Relaxed crystal structures

La4C9 (I-43d), relaxed in r2SCAN:
{"group": "I-43d", "cell": {"a": 9.364}, "sites": [["La", "16c", 0.0382, 0.0382, 0.0382], ["C", "12a", 0.375, 0, 0.25], ["C", "24d", 0.2347, 0, 0.25]]}

La4C9 (R3c), relaxed in r2SCAN:
{"group": "R3c", "cell": {"a": 13.77, "c": 7.451}, "sites": [["La", "6a", 0, 0, 0], ["La", "18b", 0.0099, 0.4574, 0.3358], ["C", "18b", 0.2535, 0.2549, 0.8239], ["C", "18b", 0.1603, 0.0397, 0.7523], ["C", "18b", 0.1991, 0.1475, 0.7848]]}

Ca4HfC9 (Im-3m), relaxed in r2SCAN:
{"group": "Im-3m", "cell": {"a": 7.28}, "sites": [["Hf", "2a", 0, 0, 0], ["Ca", "8c", 0.25, 0.25, 0.25], ["C", "6b", 0, 0.5, 0.5], ["C", "12e", 0.3176, 0, 0]]}

Ca2La2MgC9 (Pn-3m), relaxed in r2SCAN:
{"group": "Pn-3m", "origin": 1, "cell": {"a": 7.414}, "sites": [["Mg", "2a", 0, 0, 0], ["La", "4b", 0.25, 0.25, 0.25], ["Ca", "4c", 0.75, 0.75, 0.75], ["C", "6d", 0, 0.5, 0.5], ["C", "12g", 0.3206, 0, 0]]}

NaCaC3 (I213), relaxed in r2SCAN:
{"group": "I2_13", "cell": {"a": 8.542}, "sites": [["Na", "8a", 0.063, 0.063, 0.063], ["Ca", "8a", 0.3017, 0.3017, 0.3017], ["C", "12b", 0.3179, 0, 0.25], ["C", "12b", 0.4644, 0, 0.25]]}

Ac4C9 (I-43d), relaxed in r2SCAN:
{"group": "I-43d", "cell": {"a": 9.666}, "sites": [["Ac", "16c", 0.0396, 0.0396, 0.0396], ["C", "12a", 0.375, 0, 0.25], ["C", "24d", 0.2387, 0, 0.25]]}

Sr4ThC9 (Im-3m), relaxed in r2SCAN:
{"group": "Im-3m", "cell": {"a": 7.833}, "sites": [["Th", "2a", 0, 0, 0], ["Sr", "8c", 0.25, 0.25, 0.25], ["C", "6b", 0, 0.5, 0.5], ["C", "12e", 0.3295, 0, 0]]}

Ca2C3 (Pa-3), relaxed in r2SCAN:
{"group": "Pa-3", "cell": {"a": 6.921}, "sites": [["Ca", "8c", 0.3149, 0.3149, 0.3149], ["C", "4a", 0, 0, 0], ["C", "8c", 0.1109, 0.1109, 0.1109]]}
